Relaxed structures: R-3 TiNb3O6(11-20) on P-3m1 La2O3(0001)

1 cell of TiNb3O6(11-20) on 5 of La2O3(0001), with [1-10-1] along [1-100]; the film is strained by +4.0% and −2.4% in the plane and −0.2% along its normal. The learned potential PET-MAD placed the film on the substrate, for up to three pairs of terminations. DFT then relaxed up to 6 Å on each side of the interface, with the rest of the substrate held and the rest of the film rigid, and the same atoms of each slab alone.

The interface (30 La, 36 Nb, 117 O and 12 Ti atoms), relaxed in r2SCAN+rVV10:
195
Lattice="0 6.7967 0 -9.8102 -3.3984 0 0 0 56" pbc="T T F"
O -5.888 -1.136 6.977
O -7.849 2.262 6.977
O -3.925 2.262 6.977
O -0.001 2.262 6.977
O -1.963 5.66 6.977
La -7.851 -2.271 7.605
La -5.889 1.127 7.605
La -1.965 1.127 7.605
La -3.927 4.525 7.605
La -0.003 4.525 7.605
O -9.808 -3.392 9.14
O -7.846 0.007 9.14
O -3.921 0.007 9.14
O -5.883 3.405 9.14
O -1.959 3.405 9.14
La -5.889 -1.135 10.634
La -7.851 2.263 10.634
La -3.927 2.263 10.634
La -0.003 2.263 10.634
La -1.965 5.662 10.634
O -7.846 -2.265 11.308
O -9.808 1.134 11.308
O -5.884 1.134 11.308
O -1.96 1.134 11.308
O -3.922 4.532 11.308
O -5.886 -1.133 13.074
O -7.848 2.266 13.074
O -3.924 2.266 13.074
O 0 2.266 13.074
O -1.962 5.664 13.074
La -7.848 -2.266 13.732
La -5.886 1.133 13.732
La -1.962 1.133 13.732
La -3.924 4.531 13.732
La 0 4.531 13.732
O -7.848 0 15.223
O -3.924 0 15.223
O 0 0 15.223
O -5.886 3.398 15.223
O -1.962 3.398 15.223
La -5.886 -1.133 16.713
La -7.848 2.266 16.713
La -3.924 2.266 16.713
La 0 2.266 16.713
La -1.962 5.664 16.713
O -7.848 -2.266 17.371
O -5.886 1.133 17.371
O -1.962 1.133 17.371
O -3.924 4.531 17.371
O 0 4.531 17.371
O -5.88 -1.174 19.045
O -7.83 2.21 19.152
O -3.963 2.228 19.221
O -0.009 2.287 19.24
O -1.923 5.786 19.236
La -7.807 -2.293 19.842
La -5.931 1.008 19.841
La -1.984 1.247 19.84
La -3.948 4.537 19.77
La -9.783 1.149 19.883
O -7.55 -0.242 21.201
O -2.111 3.773 21.189
O -4.285 -0.384 21.438
O -9.326 3.358 21.507
O -5.987 3.416 21.681
O -2.121 1.179 22.374
La -2.288 5.663 22.596
La -6.068 -0.973 23.006
La -0.072 1.787 23.026
La -3.979 2.439 23.072
La -7.72 2.345 23.157
O -9.017 0.467 23.345
O -5.788 1.215 23.748
O -4.277 4.655 23.923
O -1.955 3.708 24.063
O -0.223 6.155 24.25
O -7.711 -2.052 24.705
Nb -0.314 4.218 25.07
O -2.941 -0.058 25.161
O -0.424 2.074 25.642
Nb -3.032 4.62 25.657
Nb -0.99 -0.12 26.036
O -8.379 0.508 26.098
O -3.444 2.614 26.163
Ti -8.319 -1.528 26.333
Ti -3.785 0.843 26.712
O -8.986 3.524 26.971
O -4.057 -1.264 27.173
Nb -1.568 2.888 27.314
Nb -9.373 1.54 27.605
O -2.185 0.674 27.652
O -7.074 -1.268 27.778
O -5.052 0.943 28.076
O -9.611 -0.487 28.209
Nb -2.2 5.391 28.282
Nb -5.374 -1.027 28.889
O -7.789 1.573 29.042
O -2.582 3.453 28.967
O -0.522 5.656 29.36
Nb -7.963 -0.53 29.575
O -5.386 3.781 29.612
Nb -5.916 1.559 29.845
O -3.529 -1.113 29.95
O -8.363 -2.473 30.195
Ti -8.891 2.544 30.518
Ti -3.56 3.597 30.554
O -4.094 1.811 30.88
O -8.941 0.432 31.123
Nb -6.53 -2.223 31.222
Nb -4.506 -0.149 31.47
O -7.065 2.357 31.453
O -2.15 3.862 31.777
O -4.646 4.571 32.06
O -0.085 6.058 32.1
Nb -7.106 0.35 32.168
Nb -0.441 4.092 32.848
O -7.464 -1.62 32.918
O -2.902 -0.132 32.959
O -5.394 0.588 33.233
Nb -3.041 4.589 33.546
O -0.479 2.085 33.562
Nb -1.016 -0.132 33.795
O -8.418 0.617 33.89
O -3.459 2.631 34.139
Ti -8.465 -1.5 34.498
Ti -3.986 0.845 34.461
O -8.999 3.51 34.823
O -4.035 -1.267 35.066
Nb -1.625 2.875 35.165
O -2.16 0.658 35.396
Nb -9.411 1.551 35.414
O -7.055 -1.236 35.721
O -9.551 -0.526 36.004
O -4.99 0.96 36.043
Nb -2.201 5.448 36.111
Nb -5.346 -1.006 36.792
O -7.807 1.568 36.903
O -2.559 3.478 36.861
O -0.489 5.686 37.176
Nb -7.946 -0.508 37.489
O -5.384 3.784 37.505
Nb -5.921 1.567 37.738
O -3.513 -1.082 37.833
O -8.364 -2.466 38.082
Ti -8.891 2.544 38.405
Ti -3.56 3.597 38.441
O -4.094 1.811 38.767
O -8.941 0.432 39.01
Nb -6.53 -2.223 39.109
O -7.065 2.357 39.339
Nb -4.506 -0.149 39.357
O -2.15 3.862 39.664
O -4.646 4.571 39.947
O -0.085 6.058 39.986
Nb -7.106 0.35 40.054
Nb -0.441 4.092 40.735
O -7.464 -1.62 40.804
O -2.902 -0.132 40.846
O -5.394 0.588 41.119
O -0.479 2.085 41.448
Nb -3.041 4.589 41.433
Nb -1.016 -0.132 41.681
O -8.418 0.617 41.777
O -3.459 2.631 42.025
Ti -3.986 0.845 42.348
Ti -8.465 -1.5 42.384
O -8.999 3.51 42.71
O -4.033 -1.251 42.95
Nb -1.631 2.879 43.066
O -2.161 0.669 43.287
Nb -9.417 1.549 43.272
O -7.09 -1.188 43.635
O -9.563 -0.522 43.891
O -4.973 0.966 43.933
Nb -2.192 5.466 43.989
Nb -5.365 -0.946 44.686
O -7.738 1.606 44.697
O -2.488 3.531 44.823
O -0.484 5.734 45.079
O -5.405 3.781 45.302
Nb -7.957 -0.47 45.428
O -3.484 -1.069 45.678
Nb -5.87 1.552 45.653
O -8.334 -2.439 46.038
Ti -8.71 2.436 46.073
Ti -3.792 3.639 46.194
O -4.006 1.799 46.619
O -8.898 0.715 46.916
Nb -6.547 -2.157 47.095
O -6.992 2.446 47.233
Nb -4.495 -0.136 47.279
O -4.532 4.554 47.709
Nb -7.07 0.387 47.994
O -7.422 -1.417 48.635
O -5.327 0.548 48.874

The strained slab of R-3 TiNb3O6(11-20) alone (36 Nb, 72 O and 12 Ti atoms), relaxed in r2SCAN+rVV10:
120
Lattice="0 6.7967 0 -9.8102 -3.3984 0 0 0 38.4" pbc="T T F"
O -2.163 3.941 6.777
O -0.037 5.919 7.029
Nb -0.432 4.101 7.674
O -2.943 -0.024 7.975
Nb -2.97 4.682 8.357
O -0.489 2.046 8.469
Nb -0.904 -0.148 8.56
O -8.395 0.358 8.766
O -3.452 2.721 9.035
Ti -3.691 0.908 9.453
Ti -8.566 -1.35 9.589
O -8.949 3.534 9.655
O -3.989 -1.185 9.982
Nb -1.612 2.953 10.007
Nb -9.34 1.579 10.24
O -2.113 0.765 10.385
O -6.985 -1.223 10.587
O -5.013 0.993 10.842
O -9.565 -0.517 10.957
Nb -2.135 5.481 10.988
Nb -5.29 -0.93 11.648
O -2.508 3.562 11.729
O -7.738 1.634 11.761
O -0.411 5.72 12.03
Nb -7.894 -0.421 12.371
O -5.325 3.863 12.371
Nb -5.861 1.645 12.585
O -3.455 -1.018 12.71
O -8.303 -2.389 12.95
Ti -8.837 2.631 13.269
Ti -3.506 3.685 13.305
O -4.04 1.899 13.631
O -8.886 0.519 13.874
Nb -6.475 -2.135 13.973
Nb -4.451 -0.061 14.221
O -7.01 2.444 14.204
O -2.096 3.949 14.528
O -4.591 4.659 14.811
Nb -7.051 0.438 14.918
O -0.03 6.145 14.851
Nb -0.386 4.179 15.599
O -7.41 -1.532 15.668
O -2.848 -0.044 15.71
O -5.339 0.676 15.983
O -0.425 2.172 16.312
Nb -2.986 4.677 16.297
Nb -0.961 -0.045 16.545
O -8.363 0.704 16.641
O -3.404 2.719 16.889
Ti -8.411 -1.413 17.248
Ti -3.931 0.932 17.212
O -8.945 3.598 17.574
O -3.981 -1.18 17.817
Nb -1.57 2.962 17.916
O -2.105 0.745 18.147
Nb -9.356 1.638 18.165
O -7.001 -1.148 18.471
O -9.496 -0.439 18.754
O -4.935 1.047 18.794
Nb -2.146 5.535 18.862
Nb -5.291 -0.918 19.542
O -2.504 3.565 19.612
O -7.753 1.655 19.653
O -0.434 5.773 19.927
Nb -7.891 -0.421 20.24
O -5.33 3.872 20.256
Nb -5.867 1.655 20.489
O -3.458 -0.995 20.584
O -8.309 -2.379 20.832
Ti -8.837 2.631 21.155
Ti -3.506 3.685 21.192
O -4.04 1.899 21.517
O -8.886 0.519 21.76
Nb -6.475 -2.135 21.86
Nb -4.451 -0.061 22.108
O -7.01 2.444 22.09
O -2.096 3.949 22.415
O -4.591 4.659 22.698
O -0.03 6.145 22.737
Nb -7.051 0.438 22.805
Nb -0.386 4.179 23.486
O -7.41 -1.532 23.555
O -2.848 -0.044 23.597
O -5.339 0.676 23.87
O -0.425 2.172 24.199
Nb -2.986 4.677 24.183
Nb -0.961 -0.045 24.432
O -8.363 0.704 24.527
O -3.404 2.719 24.776
Ti -8.411 -1.413 25.135
Ti -3.931 0.932 25.099
O -8.945 3.598 25.461
O -3.978 -1.164 25.701
Nb -1.576 2.966 25.817
O -2.106 0.757 26.037
Nb -9.363 1.637 26.023
O -7.035 -1.101 26.386
O -9.508 -0.434 26.642
O -4.918 1.053 26.683
Nb -2.138 5.553 26.74
Nb -5.311 -0.858 27.436
O -7.684 1.693 27.448
O -2.434 3.619 27.574
O -0.429 5.822 27.83
O -5.351 3.868 28.053
Nb -7.902 -0.383 28.179
O -3.429 -0.982 28.429
Nb -5.816 1.64 28.403
O -8.279 -2.351 28.789
Ti -8.655 2.524 28.824
Ti -3.737 3.726 28.945
O -3.952 1.886 29.37
O -8.843 0.802 29.666
Nb -6.493 -2.07 29.846
Nb -4.44 -0.048 30.029
O -6.938 2.533 29.984
O -4.478 4.641 30.459
Nb -7.015 0.474 30.744
O -7.368 -1.329 31.386
O -5.273 0.636 31.625
